Relaxed structures from a DFT study of interstitial Ni at the C core of the basal 90° Shockley partial in SiC (P63mc)

They can include metastable forms and reference structures, such as a clean host or a free molecule. Learned potentials proposed many of the starting structures, and made any amorphous part.

The defect in the dipole's cell (C448NiSi448, charge -1, net moment 1 μB), relaxed in r2SCAN:
897
Lattice="19.5527 -20.1928 -1.5565 17.7566 20.1928 1.5522 0 0 12.3107" pbc="T T T"
C 8.881 -5.488 -0.057
Si 8.884 -2.349 -0.128
C 17.571 -17.964 -0.013
Si 19.363 -17.342 -0.007
C 19.451 -15.449 -0.009
Si 15.938 -14.792 -0.011
Si 21.242 -14.826 -0.009
C 15.97 -12.901 -0.011
C 21.283 -12.922 -0.011
Si 14.206 -12.268 -0.012
Si 19.512 -12.288 -0.011
Si 24.853 -12.315 -0.017
C 14.204 -10.395 -0.013
C 19.521 -10.396 -0.012
C 24.866 -10.401 -0.013
Si 12.429 -9.779 -0.014
Si 17.743 -9.763 -0.012
Si 23.085 -9.759 -0.012
Si 28.434 -9.766 -0.015
C 12.411 -7.906 -0.02
C 17.723 -7.871 -0.012
C 23.078 -7.847 -0.011
C 28.441 -7.835 -0.009
Si 8.882 -7.337 -0.033
Si 14.172 -7.273 -0.013
Si 19.492 -7.241 -0.012
Si 24.859 -7.202 -0.009
Si 30.233 -7.209 -0.017
C 14.133 -5.401 -0.012
C 19.442 -5.352 -0.011
C 24.832 -5.289 -0.005
C 30.258 -5.291 -0.021
Si 5.397 -4.817 -0.011
Si 10.629 -4.836 -0.029
Si 15.878 -4.744 -0.011
Si 21.207 -4.707 -0.012
Si 32.077 -4.691 -0.011
Si 26.62 -4.621 0.03
C 10.613 -2.987 -0.035
C 5.466 -2.936 0
C 15.789 -2.856 -0.006
C 21.098 -2.812 -0.015
C 32.156 -2.785 -0.016
Si 3.768 -2.242 0.021
Si 14.001 -2.247 -0.009
Si 19.278 -2.198 -0.011
Si 24.648 -2.117 0.009
Si 30.371 -2.108 -0.029
C 13.859 -0.361 0.038
C 19.081 -0.313 -0.008
C 35.995 -0.305 -0.003
Si 12.05 0.215 0.048
C 26.567 -2.686 0.09
C 4.01 -0.352 0.085
Si 5.903 0.221 0.138
Si 27.174 0.539 0.368
Si 9.309 0.214 1.282
C 8.042 -3.057 1.411
Si 25.088 0.536 1.4
C 20.219 -17.98 1.537
Si 22.03 -17.364 1.542
C 22.115 -15.467 1.533
C 16.804 -15.43 1.527
Si 23.919 -14.856 1.527
Si 18.582 -14.807 1.528
C 13.327 -12.878 1.528
C 18.622 -12.911 1.527
C 23.953 -12.942 1.524
Si 16.856 -12.278 1.526
Si 22.179 -12.298 1.527
C 11.55 -10.404 1.525
C 16.86 -10.395 1.526
C 22.191 -10.396 1.527
C 27.54 -10.412 1.524
Si 9.774 -9.798 1.524
Si 15.084 -9.77 1.526
Si 20.409 -9.762 1.527
Si 25.761 -9.759 1.526
C 9.763 -7.935 1.512
C 15.064 -7.889 1.524
C 20.394 -7.863 1.527
C 25.763 -7.835 1.529
Si 11.524 -7.304 1.52
Si 16.825 -7.253 1.526
Si 22.169 -7.228 1.528
Si 27.549 -7.192 1.534
C 6.243 -5.466 1.524
C 11.499 -5.441 1.518
C 16.777 -5.369 1.528
C 22.124 -5.333 1.528
C 27.557 -5.271 1.546
Si 8.016 -4.884 1.477
Si 13.235 -4.771 1.521
Si 18.531 -4.725 1.528
Si 23.896 -4.678 1.531
Si 29.383 -4.658 1.532
C 13.157 -2.883 1.526
C 18.425 -2.833 1.529
C 23.784 -2.783 1.533
C 29.452 -2.76 1.532
Si 6.356 -2.367 1.549
Si 11.372 -2.284 1.51
Si 16.622 -2.214 1.534
Si 21.949 -2.176 1.529
Si 33.109 -2.174 1.528
C 21.71 -0.293 1.526
C 33.349 -0.281 1.501
Si 19.912 0.328 1.535
Si 35.15 0.336 1.525
Si 29.923 0.396 1.524
C 8.964 2.115 1.456
C 19.741 2.221 1.536
C 24.919 2.387 1.548
Si 10.763 2.753 1.52
Si 16.176 2.823 1.542
Si 21.481 2.866 1.536
Si 31.856 2.897 1.544
C 5.245 4.691 1.542
C 10.695 4.661 1.531
C 16.083 4.715 1.539
C 21.407 4.75 1.543
C 31.921 4.783 1.543
Si 7.056 5.302 1.518
Si 12.477 5.312 1.535
Si 17.85 5.356 1.54
Si 23.155 5.406 1.549
Si 28.43 5.463 1.547
C 7.077 7.227 1.531
C 12.449 7.226 1.538
C 17.805 7.252 1.541
C 23.124 7.284 1.547
C 28.429 7.327 1.542
Si 10.657 7.848 1.537
Si 16.019 7.87 1.541
Si 21.347 7.888 1.543
Si 26.654 7.922 1.548
C 10.659 9.769 1.541
C 16.009 9.765 1.543
C 21.33 9.764 1.542
C 26.646 9.782 1.539
Si 14.23 10.4 1.543
Si 19.558 10.395 1.543
Si 24.869 10.389 1.541
C 14.249 12.307 1.547
C 19.567 12.285 1.545
C 24.865 12.255 1.537
Si 16.037 12.928 1.547
Si 21.343 12.897 1.544
C 21.377 14.776 1.547
C 2.868 -2.877 1.551
Si 27.662 -2.094 1.606
C 11.135 -0.406 1.564
C 1.32 -0.32 1.558
C 16.431 -0.329 1.557
Si 3.127 0.298 1.578
Si 14.612 0.286 1.581
C 3.336 2.191 1.56
C 14.415 2.181 1.551
C 30.082 2.29 1.558
Si 5.17 2.785 1.557
Si 26.668 2.994 1.6
C 26.67 4.85 1.572
C 16.088 14.822 1.55
Si 17.883 15.447 1.552
C 17.99 17.343 1.559
Si 16.244 17.993 1.554
C 28.155 -0.239 1.737
C 6.709 -0.536 1.798
C 8.246 -0.532 2.576
Si 8.788 -2.357 2.933
C 8.874 -5.485 3.033
Si 10.61 -4.819 3.047
Si 24.691 -2.121 3.041
C 24.425 -0.238 2.997
C 30.814 -0.249 3.014
Si 22.571 0.36 3.043
Si 7.942 2.721 2.994
C 7.952 4.645 3.04
C 17.564 -17.963 3.066
Si 19.356 -17.34 3.07
C 19.447 -15.446 3.068
Si 15.949 -14.778 3.067
Si 21.238 -14.822 3.068
C 15.977 -12.894 3.067
C 21.28 -12.92 3.066
Si 14.209 -12.271 3.068
Si 19.51 -12.287 3.067
Si 24.855 -12.315 3.061
C 14.206 -10.398 3.065
C 19.52 -10.395 3.066
C 24.867 -10.402 3.065
Si 12.431 -9.784 3.062
Si 17.742 -9.764 3.066
Si 23.086 -9.759 3.066
Si 28.433 -9.765 3.065
C 12.415 -7.915 3.055
C 17.722 -7.872 3.065
C 23.078 -7.848 3.066
C 28.441 -7.834 3.074
Si 8.882 -7.338 3.051
Si 14.171 -7.273 3.059
Si 19.491 -7.241 3.066
Si 24.86 -7.203 3.067
Si 30.233 -7.21 3.075
C 14.131 -5.398 3.057
C 19.44 -5.353 3.067
C 24.835 -5.292 3.067
C 30.259 -5.292 3.084
Si 5.399 -4.822 3.074
Si 15.873 -4.741 3.064
Si 21.204 -4.709 3.067
Si 32.083 -4.699 3.074
Si 26.624 -4.624 3.075
C 5.473 -2.949 3.091
C 10.563 -2.929 3.052
C 15.773 -2.849 3.068
C 21.091 -2.817 3.067
C 32.175 -2.804 3.079
C 26.576 -2.691 3.077
Si 3.767 -2.251 3.09
Si 13.975 -2.241 3.07
Si 19.275 -2.199 3.068
Si 30.408 -2.112 3.069
C 3.947 -0.353 3.12
C 13.713 -0.36 3.123
C 19.072 -0.314 3.068
C 35.983 -0.303 3.077
Si 0.485 0.32 3.096
Si 17.275 0.313 3.079
Si 32.555 0.362 3.052
C 6.059 2.128 3.082
C 11.673 2.122 3.087
C 17.094 2.207 3.076
C 22.368 2.247 3.076
C 32.706 2.257 3.076
C 27.53 2.379 3.146
Si 13.466 2.779 3.082
Si 18.843 2.845 3.074
Si 24.081 2.931 3.098
Si 34.48 2.873 3.077
Si 29.278 3.002 3.092
C 13.386 4.681 3.076
C 18.754 4.732 3.077
C 24.039 4.803 3.099
C 29.302 4.854 3.082
Si 9.761 5.275 3.066
Si 15.166 5.334 3.078
Si 20.511 5.375 3.08
Si 25.789 5.449 3.106
Si 31.071 5.441 3.082
C 9.76 7.206 3.075
C 15.128 7.239 3.079
C 20.47 7.263 3.081
C 25.775 7.314 3.09
Si 7.979 7.858 3.073
Si 13.336 7.857 3.08
Si 18.689 7.878 3.08
Si 23.999 7.907 3.085
Si 29.312 7.926 3.082
C 13.333 9.765 3.082
C 18.674 9.765 3.082
C 23.985 9.772 3.08
Si 11.553 10.415 3.081
Si 16.899 10.398 3.082
Si 22.211 10.39 3.081
C 11.567 12.34 3.085
C 16.915 12.296 3.085
C 22.212 12.266 3.082
Si 13.364 12.949 3.084
Si 18.696 12.916 3.085
Si 23.986 12.866 3.078
C 13.406 14.849 3.086
C 18.743 14.805 3.089
Si 20.529 15.424 3.09
Si 15.215 15.465 3.088
C 15.317 17.364 3.09
Si 18.895 17.977 3.1
Si 5.746 0.233 3.171
Si 11.817 0.22 3.159
Si 27.877 0.566 3.441
Si 8.31 0.206 4.348
C 8.044 -3.01 4.521
Si 29.967 0.543 4.472
C 8.79 2.079 4.527
C 20.215 -17.978 4.607
Si 22.024 -17.359 4.611
C 22.113 -15.463 4.605
C 16.802 -15.432 4.607
Si 23.916 -14.851 4.601
Si 18.582 -14.808 4.608
C 13.324 -12.885 4.606
C 18.622 -12.912 4.607
C 23.952 -12.939 4.6
Si 16.856 -12.278 4.607
Si 22.178 -12.297 4.604
C 11.552 -10.405 4.602
C 16.859 -10.395 4.605
C 22.191 -10.396 4.605
C 27.539 -10.413 4.601
Si 9.775 -9.803 4.6
Si 15.084 -9.768 4.603
Si 20.41 -9.761 4.605
Si 25.761 -9.758 4.604
C 9.766 -7.943 4.589
C 15.062 -7.885 4.601
C 20.396 -7.861 4.604
C 25.761 -7.833 4.607
Si 11.527 -7.313 4.589
Si 16.824 -7.252 4.603
Si 22.172 -7.225 4.605
Si 27.544 -7.183 4.613
C 6.25 -5.468 4.604
C 11.504 -5.451 4.58
C 16.774 -5.368 4.603
C 22.131 -5.328 4.605
C 27.535 -5.247 4.625
Si 8.015 -4.867 4.567
Si 13.245 -4.788 4.598
Si 18.529 -4.725 4.604
Si 23.908 -4.671 4.604
Si 29.337 -4.608 4.609
C 2.869 -2.87 4.626
C 13.179 -2.909 4.604
C 18.421 -2.833 4.605
C 23.819 -2.768 4.596
C 29.335 -2.632 4.605
Si 11.404 -2.357 4.62
Si 6.36 -2.303 4.625
Si 16.618 -2.214 4.606
Si 21.962 -2.174 4.597
Si 33.118 -2.175 4.609
C 1.335 -0.319 4.643
C 16.428 -0.328 4.61
C 21.717 -0.293 4.572
C 33.348 -0.282 4.606
Si 14.61 0.288 4.621
Si 19.92 0.329 4.591
Si 35.143 0.338 4.617
Si 25.128 0.387 4.597
C 3.354 2.187 4.64
C 14.417 2.183 4.611
C 19.741 2.221 4.609
C 24.966 2.285 4.63
C 30.141 2.393 4.621
Si 10.689 2.677 4.6
Si 5.196 2.778 4.637
Si 16.179 2.825 4.611
Si 21.478 2.867 4.612
Si 31.89 2.94 4.617
C 10.659 4.617 4.61
C 5.252 4.686 4.622
C 16.084 4.716 4.615
C 21.405 4.752 4.618
C 26.668 4.836 4.648
C 31.94 4.812 4.619
Si 7.063 5.29 4.598
Si 12.458 5.292 4.613
Si 17.851 5.357 4.616
Si 23.149 5.419 4.625
Si 28.43 5.452 4.631
C 7.08 7.22 4.61
C 12.439 7.214 4.616
C 17.806 7.252 4.619
C 23.121 7.292 4.623
C 28.429 7.32 4.623
Si 10.654 7.85 4.614
Si 16.019 7.869 4.618
Si 21.345 7.891 4.621
Si 26.655 7.92 4.626
C 10.659 9.77 4.619
C 16.009 9.765 4.62
C 21.329 9.766 4.62
C 26.646 9.778 4.617
Si 14.23 10.402 4.62
Si 19.558 10.396 4.621
Si 24.87 10.386 4.619
C 14.248 12.31 4.623
C 19.567 12.284 4.623
C 24.865 12.253 4.615
Si 16.037 12.929 4.623
Si 21.342 12.895 4.622
C 16.087 14.823 4.626
C 21.377 14.774 4.626
Si 17.882 15.449 4.628
C 17.987 17.346 4.635
Si 16.24 17.994 4.631
Si 27.384 -2.066 4.672
C 6.556 -0.407 4.722
Si 3.156 0.295 4.671
Si 26.674 2.976 4.674
C 11.016 -0.529 4.823
C 26.901 -0.233 4.798
C 9.47 -0.552 5.553
Si 8.966 -2.383 5.99
C 17.571 -17.965 6.142
Si 19.362 -17.343 6.148
C 19.451 -15.449 6.147
Si 15.939 -14.792 6.145
Si 21.241 -14.825 6.147
C 15.97 -12.902 6.144
C 21.282 -12.922 6.144
Si 14.207 -12.269 6.143
Si 19.512 -12.288 6.144
Si 24.853 -12.316 6.139
C 14.205 -10.397 6.142
C 19.521 -10.396 6.143
C 24.866 -10.402 6.142
Si 12.43 -9.782 6.142
Si 17.743 -9.763 6.143
Si 23.085 -9.759 6.144
Si 28.434 -9.766 6.141
C 12.411 -7.909 6.137
C 17.723 -7.871 6.141
C 23.078 -7.847 6.145
C 28.441 -7.835 6.147
Si 8.882 -7.349 6.125
Si 14.171 -7.274 6.141
Si 19.492 -7.241 6.143
Si 24.859 -7.202 6.146
Si 30.233 -7.209 6.139
C 8.886 -5.503 6.101
C 14.131 -5.399 6.141
C 19.443 -5.352 6.142
C 30.257 -5.291 6.134
Si 10.641 -4.879 6.138
Si 5.397 -4.818 6.138
Si 15.876 -4.744 6.143
Si 21.207 -4.708 6.142
Si 32.076 -4.691 6.144
C 10.65 -3.051 6.147
C 5.464 -2.938 6.142
C 15.782 -2.854 6.146
C 21.1 -2.813 6.138
C 32.156 -2.785 6.139
Si 13.993 -2.247 6.148
Si 19.281 -2.198 6.139
Si 30.371 -2.108 6.126
C 19.091 -0.312 6.136
C 24.246 -0.263 6.101
C 35.988 -0.305 6.147
C 30.635 -0.216 6.079
Si 17.284 0.313 6.141
Si 22.504 0.35 6.124
Si 32.488 0.372 6.125
C 11.705 2.124 6.13
C 17.097 2.207 6.146
C 22.358 2.246 6.148
Si 7.956 2.714 6.113
Si 13.484 2.794 6.142
Si 18.846 2.843 6.149
C 7.958 4.641 6.137
Si 9.763 5.278 6.146
C 24.832 -5.289 6.15
Si 26.62 -4.621 6.185
C 26.568 -2.686 6.245
Si 3.768 -2.243 6.169
Si 24.649 -2.118 6.165
C 13.807 -0.36 6.16
C 4.015 -0.35 6.229
Si 11.999 0.229 6.202
Si 0.472 0.322 6.164
C 6.087 2.137 6.195
C 32.694 2.258 6.155
C 27.519 2.356 6.225
Si 24.075 2.936 6.152
Si 34.476 2.869 6.159
Si 29.27 2.95 6.175
C 13.393 4.69 6.151
C 18.756 4.732 6.154
C 24.036 4.804 6.157
C 29.296 4.823 6.168
Si 15.171 5.339 6.152
Si 20.512 5.374 6.157
Si 25.789 5.446 6.18
Si 31.065 5.429 6.16
C 9.76 7.208 6.152
C 15.13 7.241 6.156
C 20.47 7.263 6.159
C 25.774 7.313 6.167
Si 7.979 7.857 6.15
Si 13.338 7.857 6.154
Si 18.689 7.879 6.158
Si 23.998 7.905 6.163
Si 29.313 7.927 6.159
C 13.335 9.764 6.157
C 18.674 9.765 6.159
C 23.985 9.77 6.158
Si 11.556 10.41 6.159
Si 16.899 10.399 6.159
Si 22.212 10.39 6.159
C 11.572 12.329 6.163
C 16.914 12.297 6.162
C 22.214 12.267 6.16
Si 13.366 12.946 6.164
Si 18.695 12.917 6.162
Si 23.989 12.864 6.156
C 13.411 14.846 6.167
C 18.743 14.806 6.166
Si 20.528 15.427 6.167
Si 15.217 15.464 6.166
C 15.321 17.362 6.17
Si 18.895 17.978 6.177
Si 5.893 0.236 6.294
Si 27.175 0.539 6.524
Si 9.411 0.202 7.415
C 8.054 -3.027 7.532
Si 8.022 -4.873 7.621
Si 25.087 0.536 7.557
C 8.984 2.094 7.593
C 20.219 -17.982 7.69
Si 22.029 -17.367 7.695
C 22.115 -15.469 7.688
C 16.804 -15.431 7.683
Si 23.918 -14.858 7.683
Si 18.583 -14.808 7.684
C 13.327 -12.878 7.683
C 18.622 -12.911 7.683
C 23.952 -12.943 7.68
Si 16.857 -12.278 7.682
Si 22.179 -12.299 7.683
C 11.551 -10.404 7.682
C 16.861 -10.396 7.681
C 22.192 -10.397 7.683
C 27.541 -10.414 7.679
Si 9.774 -9.8 7.681
Si 15.085 -9.771 7.681
Si 20.41 -9.763 7.682
Si 25.761 -9.76 7.681
C 9.764 -7.937 7.671
C 15.065 -7.89 7.678
C 20.394 -7.863 7.682
C 25.763 -7.836 7.684
Si 11.529 -7.313 7.683
Si 16.826 -7.254 7.68
Si 22.169 -7.228 7.683
Si 27.549 -7.192 7.69
C 6.248 -5.461 7.675
C 11.508 -5.455 7.686
C 16.78 -5.371 7.679
C 22.124 -5.333 7.683
C 27.557 -5.271 7.701
Si 13.243 -4.778 7.682
Si 18.534 -4.726 7.68
Si 23.896 -4.678 7.687
Si 29.383 -4.658 7.688
C 2.86 -2.879 7.695
C 13.175 -2.89 7.689
C 18.432 -2.835 7.679
C 23.784 -2.784 7.688
C 29.453 -2.76 7.688
Si 6.346 -2.37 7.682
Si 11.399 -2.299 7.681
Si 16.633 -2.215 7.681
Si 21.949 -2.176 7.683
Si 33.108 -2.174 7.683
C 11.192 -0.412 7.732
C 1.302 -0.32 7.7
C 16.461 -0.329 7.677
C 21.71 -0.294 7.68
C 33.349 -0.281 7.656
Si 3.099 0.301 7.711
Si 14.66 0.291 7.684
Si 19.913 0.328 7.686
Si 35.148 0.336 7.68
Si 29.924 0.396 7.68
C 3.33 2.193 7.704
C 14.43 2.186 7.676
C 19.741 2.221 7.69
C 30.083 2.29 7.713
C 24.918 2.387 7.704
Si 5.163 2.796 7.701
Si 10.781 2.758 7.665
Si 16.186 2.828 7.684
Si 21.481 2.866 7.691
Si 31.856 2.896 7.7
C 5.242 4.697 7.694
C 10.698 4.662 7.683
C 16.088 4.719 7.691
C 21.407 4.75 7.697
C 26.67 4.849 7.728
C 31.921 4.783 7.699
Si 7.056 5.297 7.674
Si 12.481 5.316 7.691
Si 17.853 5.359 7.693
Si 23.155 5.406 7.705
Si 28.43 5.463 7.703
C 7.078 7.224 7.686
C 12.449 7.228 7.694
C 17.807 7.253 7.696
C 23.124 7.284 7.702
C 28.43 7.327 7.698
Si 10.657 7.848 7.693
Si 16.02 7.872 7.695
Si 21.347 7.888 7.699
Si 26.655 7.92 7.704
C 10.659 9.769 7.697
C 16.009 9.766 7.697
C 21.33 9.765 7.698
C 26.646 9.779 7.695
Si 14.23 10.401 7.698
Si 19.559 10.395 7.698
Si 24.869 10.385 7.697
C 24.865 12.25 7.693
C 14.248 12.307 7.702
C 19.567 12.284 7.701
Si 16.036 12.928 7.702
Si 21.343 12.896 7.699
C 16.086 14.821 7.705
C 21.378 14.774 7.701
Si 17.881 15.447 7.706
C 17.985 17.342 7.711
Si 16.241 17.993 7.707
Si 27.662 -2.094 7.762
Si 26.667 2.994 7.756
C 6.686 -0.538 7.899
C 28.155 -0.24 7.893
C 8.191 -0.525 8.63
Si 8.784 -2.344 9.08
Si 7.929 2.685 9.14
C 17.567 -17.964 9.223
Si 19.36 -17.342 9.227
C 19.449 -15.449 9.224
Si 15.949 -14.779 9.223
Si 21.239 -14.826 9.225
C 15.977 -12.894 9.222
C 21.281 -12.922 9.222
Si 14.209 -12.271 9.223
Si 19.511 -12.288 9.222
Si 24.856 -12.319 9.216
C 14.207 -10.399 9.221
C 19.521 -10.396 9.222
C 24.868 -10.404 9.22
Si 12.432 -9.784 9.221
Si 17.742 -9.765 9.221
Si 23.086 -9.76 9.221
Si 28.433 -9.766 9.221
C 12.418 -7.916 9.217
C 17.722 -7.873 9.22
C 23.078 -7.848 9.222
C 28.441 -7.835 9.229
Si 8.881 -7.329 9.205
Si 14.175 -7.277 9.216
Si 19.491 -7.242 9.221
Si 24.86 -7.203 9.223
Si 30.233 -7.21 9.231
C 8.872 -5.472 9.184
C 14.14 -5.405 9.212
C 19.441 -5.353 9.221
C 24.835 -5.292 9.223
C 30.26 -5.292 9.239
Si 5.393 -4.826 9.221
Si 10.611 -4.81 9.206
Si 15.883 -4.744 9.219
Si 21.205 -4.71 9.222
Si 32.083 -4.699 9.23
Si 26.623 -4.624 9.23
C 5.457 -2.958 9.222
C 10.56 -2.92 9.205
C 15.798 -2.856 9.219
C 21.092 -2.818 9.221
C 32.176 -2.804 9.235
C 26.575 -2.691 9.233
Si 3.751 -2.255 9.231
Si 14.014 -2.24 9.223
Si 19.277 -2.2 9.222
Si 24.689 -2.121 9.197
Si 30.409 -2.112 9.225
C 3.889 -0.358 9.243
C 13.86 -0.355 9.208
C 19.073 -0.316 9.219
C 35.981 -0.303 9.232
C 24.422 -0.238 9.153
C 30.815 -0.249 9.17
Si 12.031 0.231 9.244
Si 17.276 0.311 9.226
Si 22.567 0.359 9.2
Si 32.557 0.361 9.208
C 6.033 2.122 9.215
C 11.752 2.152 9.19
C 17.092 2.206 9.226
C 22.365 2.246 9.232
C 32.706 2.256 9.232
Si 13.511 2.803 9.219
Si 18.842 2.844 9.227
Si 34.481 2.872 9.233
Si 29.278 3.002 9.248
C 7.952 4.625 9.191
C 13.406 4.699 9.229
C 18.755 4.732 9.232
C 29.302 4.854 9.238
Si 9.76 5.267 9.217
Si 15.178 5.344 9.233
Si 20.511 5.375 9.235
Si 31.072 5.441 9.237
C 9.759 7.201 9.23
C 15.134 7.246 9.235
C 20.47 7.263 9.237
C 25.774 7.314 9.247
Si 7.979 7.855 9.228
Si 13.34 7.86 9.234
Si 18.69 7.879 9.235
Si 23.998 7.906 9.241
Si 29.313 7.926 9.238
C 13.334 9.767 9.237
C 18.674 9.765 9.237
C 23.985 9.771 9.236
Si 11.554 10.415 9.237
Si 16.899 10.399 9.237
Si 22.212 10.391 9.237
C 11.567 12.34 9.24
C 16.914 12.296 9.24
C 22.214 12.268 9.237
Si 13.364 12.949 9.239
Si 18.695 12.916 9.24
Si 23.988 12.868 9.231
C 13.406 14.849 9.241
C 18.741 14.803 9.243
Si 20.525 15.422 9.241
Si 15.214 15.465 9.243
C 15.316 17.364 9.245
Si 18.888 17.976 9.249
Si 5.663 0.233 9.259
Si 0.483 0.318 9.25
C 27.53 2.379 9.302
Si 24.079 2.931 9.254
C 24.038 4.802 9.255
Si 25.788 5.448 9.262
Si 27.877 0.566 9.597
Si 8.093 0.133 10.483
Si 29.968 0.543 10.627
C 9.766 -7.936 10.743
Si 11.526 -7.301 10.747
C 11.506 -5.436 10.738
Si 8.008 -4.85 10.718
C 8.02 -2.992 10.665
C 21.71 -0.294 10.73
C 8.7 2.061 10.693
Si 10.793 2.709 10.74
C 20.219 -17.98 10.766
Si 22.029 -17.365 10.771
C 22.115 -15.468 10.762
C 16.802 -15.433 10.762
Si 23.919 -14.858 10.757
Si 18.582 -14.809 10.764
C 13.324 -12.884 10.762
C 18.622 -12.912 10.762
C 23.953 -12.943 10.755
Si 16.857 -12.278 10.762
Si 22.179 -12.299 10.759
C 11.551 -10.403 10.759
C 16.86 -10.395 10.761
C 22.192 -10.397 10.76
C 27.54 -10.415 10.756
Si 9.774 -9.798 10.755
Si 15.085 -9.768 10.759
Si 20.41 -9.762 10.76
Si 25.762 -9.759 10.759
C 15.064 -7.886 10.758
C 20.395 -7.861 10.76
C 25.762 -7.834 10.762
Si 16.826 -7.253 10.759
Si 22.172 -7.225 10.761
Si 27.544 -7.183 10.768
C 6.245 -5.461 10.757
C 16.778 -5.371 10.76
C 22.13 -5.327 10.761
C 27.535 -5.247 10.78
Si 13.257 -4.787 10.751
Si 18.532 -4.726 10.761
Si 23.907 -4.671 10.76
Si 29.337 -4.608 10.764
C 2.871 -2.871 10.782
C 13.206 -2.924 10.752
C 18.428 -2.835 10.762
C 23.818 -2.768 10.751
C 29.335 -2.632 10.76
Si 6.316 -2.318 10.76
Si 11.438 -2.323 10.752
Si 16.628 -2.216 10.764
Si 21.96 -2.174 10.754
Si 33.12 -2.175 10.765
Si 27.383 -2.066 10.828
C 11.502 -0.525 10.791
C 6.376 -0.435 10.795
C 1.331 -0.321 10.799
C 16.447 -0.33 10.77
C 33.35 -0.282 10.763
Si 3.151 0.289 10.826
Si 14.639 0.286 10.776
Si 19.91 0.327 10.751
Si 35.147 0.337 10.775
Si 25.127 0.387 10.753
C 3.352 2.181 10.794
C 14.427 2.185 10.768
C 19.735 2.22 10.766
C 24.965 2.285 10.786
C 30.141 2.393 10.776
Si 5.192 2.765 10.79
Si 16.184 2.824 10.768
Si 21.474 2.866 10.768
Si 31.89 2.94 10.773
Si 26.674 2.976 10.829
C 10.671 4.625 10.761
C 5.252 4.678 10.777
C 16.09 4.717 10.77
C 21.404 4.751 10.774
C 26.668 4.836 10.804
C 31.941 4.812 10.774
Si 7.064 5.28 10.751
Si 12.475 5.3 10.767
Si 17.854 5.358 10.772
Si 23.148 5.418 10.781
Si 28.429 5.452 10.786
C 7.08 7.214 10.763
C 12.443 7.218 10.771
C 17.808 7.253 10.774
C 23.12 7.292 10.779
C 28.429 7.32 10.779
Si 10.655 7.848 10.769
Si 16.022 7.873 10.774
Si 21.345 7.891 10.776
Si 26.655 7.92 10.782
C 10.659 9.769 10.774
C 16.01 9.767 10.776
C 21.328 9.767 10.776
C 26.645 9.779 10.773
Si 14.231 10.403 10.776
Si 19.557 10.396 10.776
Si 24.87 10.389 10.774
C 14.248 12.31 10.778
C 19.566 12.283 10.778
C 24.866 12.257 10.77
Si 16.037 12.929 10.779
Si 21.341 12.895 10.777
C 16.087 14.823 10.782
C 21.373 14.771 10.779
Si 17.882 15.449 10.783
C 17.987 17.346 10.79
Si 16.24 17.993 10.787
Ni 10.078 0.622 10.944
C 26.9 -0.233 10.953
C 8.861 -0.535 12.02
C 30.636 -0.216 12.234
C 24.244 -0.262 12.256
Si 0.482 0.32 12.327
Si 17.268 0.31 12.315
Si 22.502 0.35 12.28
Si 32.489 0.372 12.28
C 11.747 2.143 12.322
C 17.089 2.205 12.312
C 22.357 2.246 12.303
C 32.694 2.258 12.311
Si 7.933 2.707 12.28
Si 13.504 2.799 12.31
Si 18.841 2.841 12.309
Si 24.074 2.936 12.307
Si 34.477 2.869 12.314
Si 29.27 2.951 12.33
C 7.954 4.64 12.294
C 13.402 4.695 12.307
C 18.754 4.73 12.312
C 24.036 4.804 12.313
C 29.296 4.824 12.324
Si 9.761 5.271 12.303
Si 15.176 5.342 12.308
Si 20.511 5.373 12.314
Si 25.788 5.446 12.335
Si 31.065 5.43 12.315
C 9.761 7.204 12.307
C 15.133 7.244 12.311
C 20.47 7.262 12.315
C 25.774 7.313 12.323
Si 7.979 7.854 12.304
Si 13.34 7.858 12.31
Si 18.689 7.878 12.314
Si 23.998 7.906 12.318
Si 29.312 7.928 12.315
C 13.336 9.764 12.313
C 18.673 9.765 12.315
C 23.985 9.772 12.314
Si 11.556 10.41 12.314
Si 16.899 10.399 12.316
Si 22.212 10.391 12.315
C 11.573 12.329 12.318
C 16.914 12.297 12.318
C 22.213 12.269 12.315
Si 13.366 12.946 12.319
Si 18.695 12.917 12.318
Si 23.988 12.87 12.311
C 13.412 14.846 12.323
C 18.743 14.806 12.321
Si 20.529 15.427 12.322
Si 15.218 15.464 12.322
C 15.324 17.362 12.326
Si 18.896 17.977 12.334
C 6.075 2.126 12.356
C 27.519 2.356 12.38
